Relaxed structures: F-43m YPtSb(110) on F-43m CdTe(110)

1 cell of YPtSb(110) on 1 of CdTe(110), with [1-10] along [1-10]; the film is strained by −0.6% and −0.6% in the plane and +0.7% along its normal. The learned potential PET-MAD placed the film on the substrate, for up to three pairs of terminations. DFT then relaxed up to 6 Å on each side of the interface, with the rest of the substrate held and the rest of the film rigid, and the same atoms of each slab alone.

The strained slab of F-43m YPtSb(110) alone (10 Pt, 10 Sb and 10 Y atoms), relaxed in r2SCAN+rVV10:
30
Lattice="4.6152 0 0 0 6.5269 0 0 0 34.56" pbc="T T F"
Sb 4.608 5.06 6.637
Y 4.608 1.762 6.785
Pt 2.3 3.402 6.992
Pt 4.608 0.207 9.118
Sb 2.301 1.744 9.1
Y 2.3 5.042 9.09
Y 4.609 1.772 11.438
Pt 2.3 3.415 11.437
Sb 4.608 5.045 11.438
Pt 4.608 0.152 13.775
Sb 2.3 1.782 13.776
Y 2.301 5.035 13.775
Y 4.609 1.772 16.113
Pt 2.3 3.415 16.112
Sb 4.608 5.045 16.113
Pt 4.608 0.152 18.45
Sb 2.3 1.782 18.451
Y 2.301 5.035 18.45
Y 4.609 1.772 20.788
Pt 2.3 3.415 20.787
Sb 4.608 5.045 20.788
Pt 4.608 0.152 23.125
Sb 2.3 1.782 23.126
Y 2.301 5.035 23.125
Y 4.607 1.794 25.45
Pt 2.297 3.45 25.474
Sb 4.608 5.032 25.453
Pt 4.607 0.189 27.6
Y 2.302 5.03 27.791
Sb 2.301 1.782 27.894
